Relaxed point defects in Bi2Ti2O7 (Fd-3m)

Each is one defect in a periodic cell, named by the atoms that it adds and removes. Nearby atoms may have rearranged, and its site needn't be the most stable one. Unless it was free, the lattice is the bulk crystal's, which may come from another functional.

O in place of one Ti atom (Bi16O57Ti15, charge -4), relaxed in r2SCAN:
88
Lattice="0 10.3219 0 -10.3219 0 0 0 0 10.3219" pbc="T T T"
Ti -7.741 7.846 0.007
Ti -2.534 2.678 0.065
Ti -5.115 10.315 0.051
Bi -0.316 0.083 0.165
Bi -5.371 5.218 0.263
O -6.426 9.039 0.619
O -1.195 3.851 0.684
O -7.1 6.352 1.089
O -5.843 1.389 1.191
O -3.852 3.315 1.242
O -0.652 6.54 1.165
O -9.149 1.323 1.338
O -1.842 1.267 1.259
O -9.064 4.472 1.29
O -8.973 8.528 1.279
O -3.91 9.665 1.334
O -3.924 6.484 1.421
O -1.276 9.072 1.776
O -6.326 3.999 1.923
Bi -10.198 2.915 2.49
Ti -5.15 2.587 2.566
Ti -7.717 5.242 2.575
Ti -0.012 7.676 2.59
Ti -2.573 10.314 2.61
Bi -8.045 10.246 2.729
Bi -4.947 7.908 2.753
Bi -2.789 5.208 2.908
O -3.878 1.269 3.296
O -9.027 6.472 3.277
O -6.451 6.234 3.559
O -8.549 3.832 3.687
O -4.169 3.757 3.798
O -1.26 7.043 3.813
O -9.626 9.121 3.756
O -1.349 0.731 3.895
O -6.386 1.896 3.894
O -3.27 9.059 3.857
O -6.593 9.043 3.983
O -1.333 3.86 4.059
O -3.805 6.607 4.244
O -9.024 1.293 4.311
Bi -2.784 2.497 5.01
Ti -0.042 0.103 5.124
Bi -7.501 7.348 5.079
Bi -5.463 0.187 5.215
Ti -7.734 2.725 5.153
Ti -2.547 7.743 5.167
O -6.813 4.392 5.269
Bi -0.047 5.018 5.45
O -1.216 9.001 5.834
O -7.123 1.15 6.27
O -9.115 3.301 6.32
O -1.845 6.354 6.326
O -0.673 1.311 6.435
O -6.487 3.604 6.437
O -3.667 4.104 6.545
O -6.03 6.561 6.531
O -3.768 8.445 6.491
O -9.073 9.609 6.456
O -4.042 1.263 6.569
O -9.073 6.471 6.59
O -6.323 9.131 6.966
O -1.099 3.977 7.101
Ti -2.592 5.148 7.64
Bi -10.152 8.076 7.603
Ti -0.002 2.498 7.745
Ti -5.141 7.654 7.7
Ti -7.661 10.289 7.653
Bi -2.857 10.146 7.828
Bi -7.679 5.331 7.948
Bi -4.821 2.785 7.952
O -8.921 1.337 8.414
O -3.794 6.457 8.402
O -8.434 8.955 8.891
O -6.467 0.754 9.013
O -9.447 3.872 8.997
O -1.3 5.855 9.046
O -4.425 9.093 8.973
O -1.189 1.837 9.07
O -3.204 3.882 9.062
O -6.38 6.961 9.054
O -1.392 8.982 9.109
O -6.488 3.879 9.223
O -3.78 1.264 9.525
O -8.993 6.454 9.503
Bi -7.7 2.266 10.098
Ti -10.215 5.132 10.203
Bi -2.366 7.361 10.252

O in place of one Ti atom (Bi16O57Ti15, charge -1, atomic moments summing to 0.9 μB), loosely relaxed in r2SCAN:
88
Lattice="0 10.3219 0 -10.3219 0 0 0 0 10.3219" pbc="T T T"
Ti -2.678 2.683 0.008
Ti -5.254 0.065 0.134
Ti -10.176 5.066 0.071
Bi -2.274 7.632 0.108
Bi -7.457 2.714 0.444
O -1.177 3.765 0.701
O -6.51 9.114 0.771
O -9.028 1.203 1.099
O -0.692 6.45 1.201
O -3.834 6.456 1.215
O -1.881 1.32 1.31
O -5.836 1.372 1.349
O -3.838 3.351 1.319
O -8.937 4.371 1.29
O -6.891 6.443 1.26
O -8.98 8.408 1.315
O -3.866 9.638 1.251
O -1.347 8.92 1.854
O -6.393 3.882 2.041
Bi -0.226 2.425 2.297
Bi -7.939 10.036 2.447
Ti -2.587 10.243 2.481
Bi -5.219 7.639 2.59
Ti -0.025 7.67 2.609
Ti -7.572 5.282 2.671
Ti -4.987 2.728 2.756
Bi -2.728 5.185 2.764
O -9.112 6.331 3.249
O -3.851 1.251 3.366
O -1.22 0.757 3.783
O -1.218 3.781 3.753
O -6.517 6.243 3.817
O -9.537 9.02 3.785
O -6.457 9.102 3.835
O -4.08 3.825 3.907
O -1.234 6.919 3.865
O -3.309 9.156 3.913
O -6.283 1.955 4.045
O -8.334 3.971 3.987
O -3.786 6.622 4.079
O -8.97 1.242 4.485
Bi -5.082 0.164 4.937
Bi -10.11 5.102 4.866
Ti -10.276 0.015 5.079
Bi -2.415 2.426 5.107
Ti -7.727 2.565 5.126
Ti -2.674 7.758 5.081
Bi -7.587 7.804 5.311
O -1.215 8.943 5.732
O -4.996 5.423 5.919
O -6.761 3.65 6.333
O -9.013 6.419 6.322
O -0.812 1.243 6.374
O -3.954 1.458 6.417
O -9.255 3.327 6.394
O -3.908 8.4 6.405
O -9.041 9.481 6.412
O -6.976 1.128 6.465
O -1.934 6.469 6.454
O -5.841 6.274 6.611
O -4.285 4.649 6.749
O -1.55 3.769 6.988
O -6.533 8.841 7.045
Bi -0.234 7.793 7.33
Bi -5.544 2.43 7.707
Ti -0.14 2.543 7.654
Bi -8.065 4.874 7.745
Ti -7.757 10.244 7.722
Ti -2.43 5.233 7.843
Ti -5.02 7.918 7.845
Bi -2.783 0.234 7.986
O -9.182 1.158 8.309
O -3.787 6.566 8.568
O -1.369 9.024 8.836
O -1.366 1.766 8.999
O -9.687 3.834 8.953
O -1.216 5.932 9.017
O -4.449 9.229 8.965
O -6.539 0.763 9.063
O -6.569 3.907 9.118
O -3.286 4.003 9.099
O -6.313 7.086 9.099
O -8.5 9.023 9.064
O -3.892 1.345 9.614
O -8.917 6.339 9.659
Bi -10.15 0.025 9.937
Bi -5.067 5.388 10.025
Ti -7.741 7.647 10.263

O in place of one Ti atom (Bi16O57Ti15, charge -3, atomic moments summing to 0.9 μB), loosely relaxed in r2SCAN:
88
Lattice="0 10.3219 0 -10.3219 0 0 0 0 10.3219" pbc="T T T"
Ti -7.733 7.886 0.035
Ti -5.098 10.318 0.026
Ti -2.505 2.678 0.079
Bi -0.345 0.092 0.18
Bi -5.353 5.167 0.279
O -6.466 9.107 0.614
O -1.187 3.854 0.737
O -5.821 1.413 1.136
O -3.861 3.332 1.219
O -7.032 6.425 1.161
O -0.676 6.552 1.181
O -1.88 1.262 1.269
O -9.169 1.351 1.322
O -9.051 4.516 1.331
O -8.997 8.559 1.279
O -3.928 9.628 1.308
O -3.888 6.423 1.406
O -1.303 9.072 1.778
O -6.319 4.03 1.958
Ti -5.163 2.572 2.532
Bi -10.132 2.947 2.525
Ti -7.699 5.308 2.62
Ti -0.014 7.714 2.593
Ti -2.622 10.294 2.609
Bi -8.038 10.274 2.689
Bi -4.982 7.822 2.759
Bi -2.744 5.157 2.885
O -3.922 1.235 3.302
O -9.021 6.533 3.28
O -6.485 6.22 3.715
O -6.437 1.824 3.804
O -4.13 3.721 3.76
O -8.488 3.908 3.775
O -1.247 7.064 3.835
O -3.324 9.025 3.845
O -9.628 9.165 3.759
O -1.385 0.701 3.897
O -6.568 9.051 3.897
O -1.299 3.844 4.091
O -3.787 6.551 4.225
O -9.041 1.342 4.313
Bi -2.769 2.499 5.03
Ti -0.098 0.093 5.126
Bi -5.435 0.189 5.122
Ti -7.795 2.641 5.139
Bi -7.551 7.492 5.125
Ti -2.56 7.703 5.144
O -6.329 4.065 5.199
Bi -0.062 5.056 5.47
O -1.25 9.019 5.858
O -7.09 1.171 6.229
O -9.091 3.333 6.31
O -1.86 6.352 6.336
O -0.684 1.334 6.434
O -6.527 3.692 6.471
O -3.661 4.066 6.549
O -6.125 6.525 6.54
O -3.804 8.411 6.463
O -9.087 9.625 6.451
O -4.058 1.238 6.551
O -9.037 6.468 6.62
O -6.365 9.101 6.897
O -1.087 3.993 7.11
Ti -2.612 5.137 7.649
Bi -10.16 8.096 7.635
Ti -7.648 10.285 7.633
Ti -0.005 2.511 7.749
Ti -5.165 7.631 7.67
Bi -2.87 10.075 7.756
Bi -4.798 2.72 8.003
Bi -7.694 5.4 8.045
O -8.907 1.354 8.372
O -3.832 6.434 8.375
O -8.429 8.976 8.881
O -4.463 9.088 8.93
O -6.452 0.768 8.96
O -9.454 3.875 9.036
O -1.17 1.87 9.091
O -3.21 3.872 9.069
O -1.321 5.845 9.073
O -6.402 6.996 9.069
O -1.39 8.992 9.094
O -6.462 3.844 9.177
O -3.769 1.264 9.507
O -9 6.48 9.552
Bi -7.721 2.273 10.053
Ti -10.227 5.137 10.239
Bi -2.37 7.383 10.253

O in place of one Bi atom (Bi15O57Ti16, charge +1, atomic moments summing to 1.7 μB), loosely relaxed in r2SCAN:
88
Lattice="0 10.3219 0 -10.3219 0 0 0 0 10.3219" pbc="T T T"
Ti -5.246 0.082 0.018
Bi -2.161 7.543 0.108
Bi -5.181 4.963 0.265
O -0.69 0.442 0.426
O -1.171 3.664 0.691
O -6.501 9.02 0.755
O -1.782 1.034 1.075
O -5.853 1.353 1.213
O -8.843 1.453 1.24
O -3.839 3.308 1.227
O -3.683 6.562 1.21
O -9.033 4.42 1.348
O -6.888 6.436 1.27
O -0.708 6.37 1.262
O -9.023 8.333 1.288
O -3.993 9.546 1.292
O -6.278 3.976 1.928
O -1.474 8.736 1.963
Bi -5.192 7.916 2.31
Bi -8.059 10.05 2.434
Ti -5.178 2.474 2.583
Bi -9.994 2.799 2.567
Ti -7.655 5.186 2.563
Ti -2.645 10.041 2.607
Ti -10.312 7.56 2.67
Bi -2.649 5.214 2.888
O -3.763 1.291 3.193
O -8.948 6.433 3.339
O -9.65 9.048 3.723
O -1.357 0.652 3.791
O -8.349 3.771 3.757
O -6.548 9.015 3.83
O -6.336 1.791 3.893
O -4.32 3.843 3.881
O -6.445 5.882 3.932
O -1.26 6.809 3.908
O -3.412 8.932 3.86
O -1.238 3.858 4
O -9.005 1.235 4.322
O -3.779 6.337 4.458
Bi -2.517 2.239 4.891
Ti -10.314 0.013 5.002
Ti -5.116 5.088 5.134
Bi -5.413 0.073 5.203
Ti -7.769 2.588 5.166
Bi -7.505 7.485 5.16
Ti -2.625 7.781 5.24
Bi -0.15 5.198 5.444
O -1.202 8.948 5.769
O -6.37 3.776 5.875
O -0.778 1.325 6.255
O -9.079 3.29 6.311
O -6.978 1.215 6.374
O -5.919 6.455 6.418
O -9.131 9.627 6.443
O -1.807 6.46 6.483
O -3.843 8.432 6.451
O -3.869 1.249 6.6
O -3.932 4.453 6.556
O -9.183 6.738 6.747
O -6.467 9.021 6.8
O -1.225 4.002 6.986
Ti -0.127 2.512 7.564
Bi -5.1 2.869 7.581
Bi -10.316 8.262 7.634
Ti -7.714 10.219 7.659
Ti -2.576 5.265 7.767
Ti -5.091 7.719 7.779
Bi -7.773 5.409 7.998
Bi -2.803 0.111 8.062
O -9.061 1.286 8.255
O -3.779 6.569 8.439
O -1.528 1.975 8.748
O -8.414 8.873 8.858
O -4.588 9.186 8.898
O -9.536 3.784 8.987
O -3.427 3.925 9.022
O -6.46 6.954 8.972
O -6.636 0.705 9.069
O -6.558 3.849 9.207
O -1.336 5.768 9.158
O -3.884 1.268 9.569
O -8.951 6.306 9.646
Bi -7.999 2.298 9.832
O -1.057 9.865 9.867
Ti -2.607 2.734 10.202
Ti -10.304 4.988 10.307
Ti -7.821 7.733 10.295

O in place of one Bi atom (Bi15O57Ti16, charge -1), loosely relaxed in r2SCAN:
88
Lattice="0 10.3219 0 -10.3219 0 0 0 0 10.3219" pbc="T T T"
Ti -2.718 2.662 -0.001
Ti -5.182 0.002 0.088
Ti -10.281 5.09 0.058
Bi -2.228 7.628 0.084
Bi -7.472 2.438 0.271
O -9.411 0.903 0.449
O -1.19 3.712 0.69
O -6.503 9.02 0.824
O -5.816 1.373 1.328
O -3.869 6.44 1.273
O -0.72 6.435 1.289
O -2.02 1.323 1.375
O -3.858 3.404 1.378
O -9.02 4.454 1.351
O -6.901 6.427 1.356
O -8.976 8.266 1.364
O -3.985 9.583 1.406
O -6.505 3.802 1.989
O -1.417 8.883 1.971
Bi -0.267 2.333 2.134
Bi -8.142 10.004 2.319
Bi -5.365 7.777 2.388
Ti -7.712 5.153 2.576
Ti -0.058 7.659 2.649
Ti -2.602 10.205 2.569
Ti -5.092 2.661 2.663
Bi -2.777 5.221 2.845
O -3.877 1.299 3.441
O -9.078 6.384 3.397
O -1.178 3.689 3.575
O -9.637 9.117 3.746
O -6.695 9.13 3.652
O -1.264 0.767 3.848
O -4.394 3.989 3.893
O -1.272 6.898 3.932
O -6.315 1.936 4.043
O -8.388 3.95 4.017
O -6.465 6.014 3.958
O -3.315 9.11 4.011
O -8.942 1.262 4.532
O -3.792 6.438 4.508
Bi -5.176 0.167 4.938
Bi -10.15 5.12 4.91
Ti -10.215 0.018 5.146
Bi -2.333 2.35 5.063
Ti -7.753 2.563 5.169
Ti -5.135 5.238 5.251
Bi -7.461 7.619 5.3
Ti -2.574 7.826 5.267
O -1.132 8.975 5.866
O -6.415 3.913 6.018
O -3.902 1.307 6.345
O -8.994 6.377 6.349
O -0.77 1.335 6.37
O -5.839 6.59 6.439
O -9.02 3.307 6.536
O -9.023 9.63 6.502
O -6.957 1.351 6.585
O -3.956 4.526 6.589
O -1.847 6.532 6.573
O -3.766 8.47 6.573
O -1.348 3.912 6.953
O -6.396 9.06 6.987
Bi -5.171 2.788 7.512
Bi -10.254 8.026 7.591
Ti -0.213 2.634 7.723
Ti -2.492 5.259 7.734
Bi -8.048 4.916 7.827
Ti -5.056 7.817 7.804
Ti -7.587 10.285 7.763
Bi -2.697 0.125 8.065
O -9.14 1.248 8.484
O -3.852 6.5 8.572
O -1.538 2.002 8.878
O -8.301 8.829 8.886
O -9.668 3.887 8.979
O -1.318 9.01 8.962
O -4.468 9.174 9.034
O -6.571 3.706 9.121
O -3.411 3.954 9.108
O -6.319 7 9.122
O -6.608 0.725 9.239
O -1.333 5.87 9.168
O -9.856 0.473 9.501
O -8.971 6.323 9.613
O -3.892 1.271 9.668
Bi -5.069 5.312 10.119
Ti -7.783 7.654 10.2

O in place of one Bi atom (Bi15O57Ti16, charge -3), loosely relaxed in r2SCAN:
88
Lattice="0 10.3219 0 -10.3219 0 0 0 0 10.3219" pbc="T T T"
Ti -2.67 2.693 0.002
Ti -5.129 0.032 0.062
Ti -10.32 5.185 0.091
Bi -2.093 8.22 0.287
O -9.902 0.37 0.64
O -1.198 3.851 0.777
O -6.427 9.08 0.802
O -3.79 6.54 1.084
O -5.735 1.338 1.325
O -3.893 3.499 1.314
O -8.993 4.622 1.345
O -6.809 6.436 1.329
O -0.656 6.583 1.259
O -3.758 9.655 1.269
O -2.099 1.457 1.458
O -8.853 8.199 1.456
O -6.457 3.868 2.118
Bi -0.3 2.24 2.265
O -1.344 8.976 2.282
Bi -8.108 10.012 2.269
Bi -5.233 7.658 2.532
Ti -5.188 2.619 2.553
Ti -7.704 5.14 2.568
Bi -2.708 5.159 2.632
Ti -10.307 7.678 2.739
Ti -2.643 10.308 2.733
O -3.881 1.326 3.533
O -1.231 3.695 3.617
O -8.996 6.447 3.555
O -6.663 9.068 3.637
O -1.219 0.856 3.846
O -9.5 9.14 3.814
O -4.245 3.913 3.898
O -6.4 6.05 3.909
O -1.233 6.815 3.896
O -3.487 9.091 3.918
O -6.364 1.919 3.981
O -8.398 3.971 3.992
O -3.83 6.452 4.319
O -8.993 1.331 4.613
Bi -5.235 0.132 4.998
Bi -10.225 5.139 5.034
Ti -7.755 2.601 5.119
Bi -2.667 2.682 5.13
Ti -10.301 0.01 5.172
Bi -7.548 7.581 5.198
Ti -2.568 7.761 5.223
Ti -5.079 5.204 5.286
O -1.242 9.031 5.61
O -6.368 3.896 6.013
O -3.92 1.255 6.414
O -3.813 4.407 6.442
O -5.842 6.533 6.403
O -1.894 6.457 6.411
O -3.829 8.441 6.433
O -0.764 1.245 6.53
O -6.862 1.336 6.51
O -8.99 3.447 6.517
O -9.119 6.456 6.467
O -9.082 9.61 6.566
O -1.255 3.901 6.949
O -6.425 9.05 6.932
Bi -5.349 2.57 7.634
Ti -0.081 2.581 7.702
Ti -5.02 7.866 7.748
Ti -7.67 10.258 7.714
Ti -2.41 5.272 7.752
Bi -7.973 4.988 7.863
Bi -2.461 0.272 8.007
Bi -10.051 8.011 8.011
O -8.935 1.388 8.311
O -3.882 6.431 8.394
O -1.762 8.605 8.441
O -1.357 2.072 9.003
O -1.148 5.841 9.013
O -8.206 8.976 9.021
O -4.498 9.198 8.981
O -6.506 0.81 9.121
O -9.514 3.844 9.098
O -3.282 4.018 9.097
O -6.299 7.02 9.088
O -6.722 3.604 9.164
O -3.845 1.358 9.62
O -8.934 6.446 9.586
Bi -4.954 5.333 10.041
Bi -8.058 2.188 10.084
O -0.41 9.862 10.095
Ti -7.611 7.652 10.305

O in place of one Bi atom (Bi15O57Ti16, charge -5), loosely relaxed in r2SCAN:
88
Lattice="0 10.3219 0 -10.3219 0 0 0 0 10.3219" pbc="T T T"
Ti -7.662 7.756 0.001
Ti -0.008 5.235 0.084
Ti -5.076 10.299 0.054
Bi -2.186 8.092 0.195
O -1.268 3.937 0.824
O -6.318 8.993 0.83
O -3.818 6.49 1.038
O -9.132 1.17 1.241
O -5.886 1.32 1.226
O -0.622 6.643 1.223
O -3.712 9.654 1.234
O -3.89 3.389 1.309
O -6.926 6.431 1.339
O -1.906 1.474 1.443
O -9.092 4.521 1.363
O -8.834 8.404 1.473
O -6.549 3.793 1.908
O -1.268 9.057 2.131
Bi -0.174 2.511 2.355
Bi -5.323 7.554 2.455
Ti -2.505 0.083 2.62
Ti -5.251 2.562 2.59
Bi -2.864 5.008 2.581
Ti -7.748 5.07 2.584
Ti -10.243 7.769 2.641
Bi -7.991 10.171 2.572
O -3.95 1.238 3.332
O -9.061 6.43 3.435
O -1.384 3.881 3.825
O -4.473 3.953 3.769
O -6.444 8.922 3.829
O -1.243 0.862 3.932
O -6.425 1.884 3.904
O -8.397 3.9 3.94
O -6.447 5.963 3.874
O -1.225 7.029 3.917
O -9.52 9.13 3.895
O -3.297 9.118 3.92
O -3.838 6.422 4.359
O -8.979 1.279 4.535
Bi -4.935 10.286 4.975
Ti -7.771 2.593 5.126
Bi -0.126 5.43 5.06
Ti -10.316 0.001 5.216
Ti -5.065 5.158 5.207
Ti -2.586 7.792 5.188
Bi -7.525 7.569 5.27
Bi -2.322 2.582 5.44
O -1.265 9.058 5.797
O -6.344 3.816 5.894
O -1.892 6.349 6.314
O -4.016 8.415 6.285
O -3.823 4.335 6.394
O -5.944 6.455 6.386
O -3.772 1.156 6.456
O -6.923 1.311 6.505
O -0.691 1.352 6.521
O -8.932 3.399 6.549
O -9.197 6.557 6.523
O -9.134 9.707 6.643
O -1.278 3.876 6.993
O -6.534 8.956 6.967
Bi -5.314 2.557 7.47
Ti -2.473 5.237 7.749
Ti -5.113 7.812 7.728
Ti -10.214 2.589 7.847
Bi -8.022 5.099 7.84
Ti -7.682 10.316 7.754
Bi -10.267 8.15 8.087
Bi -2.322 0.076 8.165
O -2.184 8.19 8.234
O -4.037 6.293 8.297
O -8.89 1.415 8.464
O -6.543 3.769 8.916
O -9.546 3.984 9.049
O -4.571 9.131 8.961
O -6.417 0.792 9.078
O -1.274 2.117 9.061
O -3.319 3.952 9.073
O -1.268 5.803 9.053
O -6.375 7.003 9.081
O -8.225 9.039 9.085
O -8.996 6.509 9.632
O -0.735 9.641 9.61
O -3.732 1.253 9.677
Bi -5.035 5.25 9.99
Bi -7.676 2.267 10.277
Ti -2.597 2.659 10.3

O in place of one Bi atom (Bi15O57Ti16, charge -2, atomic moments summing to 0.9 μB), loosely relaxed in r2SCAN:
88
Lattice="0 10.3219 0 -10.3219 0 0 0 0 10.3219" pbc="T T T"
Ti -5.243 0.016 0.017
Ti -2.72 2.659 0.03
Ti -10.278 5.066 0.063
Bi -2.158 7.681 0.097
Bi -7.528 2.554 0.35
O -1.224 3.725 0.672
O -6.481 9 0.809
O -9.109 1.152 1.079
O -5.883 1.346 1.314
O -2.01 1.292 1.329
O -9.03 4.34 1.334
O -0.701 6.42 1.262
O -3.792 6.582 1.295
O -8.982 8.264 1.341
O -3.872 3.341 1.372
O -6.893 6.378 1.352
O -3.995 9.607 1.373
O -1.409 8.877 1.932
O -6.51 3.779 1.981
Bi -0.264 2.352 2.188
Bi -5.178 7.963 2.439
Bi -8.094 9.989 2.359
Ti -2.594 10.222 2.549
Ti -7.679 5.164 2.591
Ti -0.039 7.657 2.644
Ti -5.091 2.575 2.672
Bi -2.775 5.261 2.887
O -9.089 6.353 3.34
O -3.867 1.287 3.408
O -1.277 3.792 3.726
O -9.673 9.072 3.777
O -1.313 0.711 3.854
O -4.431 3.939 3.899
O -1.305 6.89 3.895
O -3.334 8.985 3.873
O -6.536 9.089 3.862
O -6.357 1.9 4.012
O -8.419 3.895 3.97
O -6.522 5.921 3.992
O -8.991 1.238 4.5
O -3.837 6.401 4.515
Bi -10.136 5.072 4.926
Bi -2.443 2.31 5.023
Ti -10.254 0.01 5.143
Bi -5.379 0.195 5.208
Ti -7.775 2.547 5.159
Ti -2.623 7.828 5.219
Ti -5.187 5.172 5.251
Bi -7.461 7.595 5.315
O -1.212 8.987 5.856
O -6.437 3.852 6.014
O -0.797 1.346 6.361
O -9.077 3.359 6.448
O -9.041 6.406 6.407
O -6.958 1.234 6.47
O -3.864 1.356 6.472
O -5.881 6.547 6.455
O -3.836 8.452 6.511
O -9.1 9.606 6.516
O -3.991 4.517 6.604
O -1.884 6.554 6.562
O -1.406 3.95 6.885
O -6.427 9.055 6.97
Ti -0.3 2.728 7.649
Bi -5.097 2.864 7.639
Bi -0.009 7.984 7.566
Bi -8.046 4.945 7.835
Ti -2.526 5.313 7.753
Ti -5.072 7.813 7.798
Ti -7.701 10.232 7.826
Bi -2.629 0.169 8.087
O -9.001 1.477 8.138
O -3.849 6.508 8.55
O -8.261 8.623 8.812
O -1.49 1.978 8.88
O -9.689 3.87 8.946
O -9.375 0.494 8.97
O -4.482 9.166 9.009
O -6.488 3.9 9.116
O -3.41 3.927 9.085
O -1.303 5.863 9.12
O -1.177 9.132 9.053
O -6.64 0.68 9.19
O -6.279 6.971 9.151
O -3.912 1.279 9.645
O -8.918 6.232 9.66
Bi -5.089 5.368 10.188
Ti -7.764 7.613 10.25

O in place of one Bi atom (Bi15O57Ti16, charge -4, atomic moments summing to 0.9 μB), loosely relaxed in r2SCAN:
88
Lattice="0 10.3219 0 -10.3219 0 0 0 0 10.3219" pbc="T T T"
Ti -7.652 7.744 0.012
Ti -0.016 5.229 0.071
Ti -5.081 10.282 0.055
Bi -2.242 8.045 0.29
O -1.266 3.917 0.805
O -6.336 8.991 0.821
O -3.816 6.485 1.092
O -9.15 1.154 1.21
O -5.894 1.318 1.229
O -0.637 6.624 1.23
O -3.731 9.648 1.25
O -3.892 3.382 1.315
O -6.928 6.425 1.335
O -1.917 1.461 1.435
O -9.095 4.514 1.357
O -8.847 8.39 1.461
O -6.554 3.785 1.91
O -1.293 9.033 2.126
Bi -0.175 2.514 2.331
Bi -5.328 7.559 2.486
Ti -2.514 0.089 2.634
Ti -5.256 2.561 2.587
Bi -2.859 5.008 2.613
Ti -7.758 5.064 2.576
Ti -10.241 7.749 2.646
Bi -8.005 10.166 2.555
O -3.951 1.241 3.337
O -9.062 6.426 3.438
O -4.474 3.947 3.779
O -1.336 3.895 3.833
O -6.447 8.954 3.84
O -1.25 0.86 3.924
O -6.416 1.874 3.916
O -8.397 3.896 3.934
O -6.451 5.971 3.872
O -1.231 7.007 3.917
O -9.533 9.125 3.878
O -3.322 9.118 3.928
O -3.842 6.424 4.351
O -8.981 1.273 4.522
Bi -4.958 10.312 4.967
Ti -7.783 2.588 5.113
Bi -0.13 5.432 5.076
Ti -5.072 5.161 5.209
Ti -2.584 7.805 5.181
Ti -10.317 10.314 5.211
Bi -7.52 7.57 5.266
Bi -2.311 2.589 5.409
O -1.259 9.053 5.768
O -6.363 3.835 5.9
O -3.953 8.41 6.35
O -3.837 4.347 6.405
O -1.893 6.386 6.353
O -5.929 6.469 6.385
O -3.774 1.187 6.463
O -6.917 1.32 6.503
O -0.713 1.342 6.517
O -8.94 3.378 6.543
O -9.169 6.568 6.534
O -9.117 9.696 6.624
O -1.275 3.877 6.969
O -6.517 8.973 6.956
Bi -5.307 2.599 7.474
Ti -7.657 0.016 7.742
Ti -2.468 5.222 7.749
Ti -5.122 7.818 7.728
Ti -10.208 2.584 7.843
Bi -8.005 5.071 7.827
Bi -10.114 8.107 8.042
Bi -2.374 0.201 8.118
O -3.976 6.353 8.322
O -2.056 8.293 8.32
O -8.898 1.403 8.453
O -6.526 3.79 8.95
O -1.303 2.093 9.038
O -9.551 3.971 9.04
O -4.563 9.123 8.972
O -6.425 0.78 9.08
O -3.333 3.951 9.068
O -1.272 5.787 9.055
O -6.374 6.988 9.075
O -8.232 9.021 9.064
O -0.824 9.558 9.542
O -8.996 6.502 9.617
O -3.753 1.262 9.668
Bi -5.027 5.271 9.985
Bi -7.664 2.263 10.288
Ti -2.62 2.667 10.312

Ti in place of one O atom (Bi16O55Ti17, charge +2, atomic moments summing to 1.8 μB), loosely relaxed in r2SCAN:
88
Lattice="0 10.3219 0 -10.3219 0 0 0 0 10.3219" pbc="T T T"
Ti -10.309 2.57 0.009
Ti -5.124 10.17 0.023
Bi -2.569 8.01 0.161
Bi -7.405 2.362 0.31
Bi -9.966 9.979 0.266
O -1.369 3.951 0.585
O -6.299 8.856 0.725
O -1.678 1.41 1.243
O -9.102 4.244 1.173
O -3.894 6.541 1.246
O -3.664 9.662 1.184
O -3.954 3.292 1.283
O -7.001 6.304 1.282
O -0.831 6.458 1.287
O -5.849 1.106 1.409
O -8.956 8.276 1.35
O -1.182 9.016 1.81
O -6.552 3.636 1.943
Ti -7.839 4.98 2.439
Ti -2.423 0.123 2.49
Bi -2.416 5.253 2.468
Bi -5.444 7.38 2.622
Ti -5.069 2.59 2.673
Ti -10.219 7.715 2.699
Bi -7.595 0.161 2.834
Bi -10.154 2.298 2.911
O -9.113 6.245 3.243
O -3.766 1.262 3.303
O -1.101 0.62 3.795
O -1.218 3.892 3.753
O -6.465 5.722 3.777
O -1.311 6.89 3.826
O -3.166 9.083 3.842
O -6.411 1.737 3.928
O -8.503 3.771 3.885
O -4.408 3.805 3.913
O -6.387 9.063 3.943
O -9.535 8.913 3.961
O -3.933 6.452 4.319
O -8.905 1.154 4.481
Bi -10.092 5.128 4.967
Ti -2.64 7.662 5.039
Bi -4.722 10.204 4.983
Bi -2.725 2.909 5.232
Ti -5.264 5.219 5.174
Ti -0.034 10.197 5.231
Ti -7.627 2.567 5.253
Bi -7.665 7.969 5.546
O -6.389 3.809 5.911
O -1.273 8.95 5.877
O -3.94 8.449 6.325
O -9.043 3.341 6.394
O -3.83 4.487 6.353
O -5.938 6.518 6.362
O -0.729 1.221 6.463
O -3.839 1.385 6.48
O -9.11 6.528 6.519
O -1.907 6.505 6.458
O -7.09 1.365 6.646
O -9.03 9.564 6.566
O -1.348 3.858 6.901
O -6.526 9.024 7.143
Ti -0.032 2.625 7.531
Bi -0.349 7.684 7.584
Bi -5.4 2.398 7.745
Ti -2.607 5.178 7.698
Ti -5.122 7.817 7.671
Ti -7.888 0.081 7.904
Bi -2.458 0.304 7.939
Bi -7.963 5.164 7.98
O -3.949 6.4 8.386
O -9.134 1.333 8.658
O -9.724 3.933 8.933
O -1.292 5.97 8.944
O -1.375 2.005 8.956
O -3.399 3.938 9.023
O -6.446 6.887 8.995
O -4.349 8.988 9.017
O -6.418 0.735 9.106
O -6.588 3.831 9.151
O -8.379 9.094 9.229
O -1.138 9.271 9.176
O -3.873 1.278 9.519
O -8.993 6.413 9.567
Bi -5.035 5.285 10.023
Ti -2.787 2.652 10.317
Ti -0.087 5.342 10.283
Ti -7.621 7.667 10.315
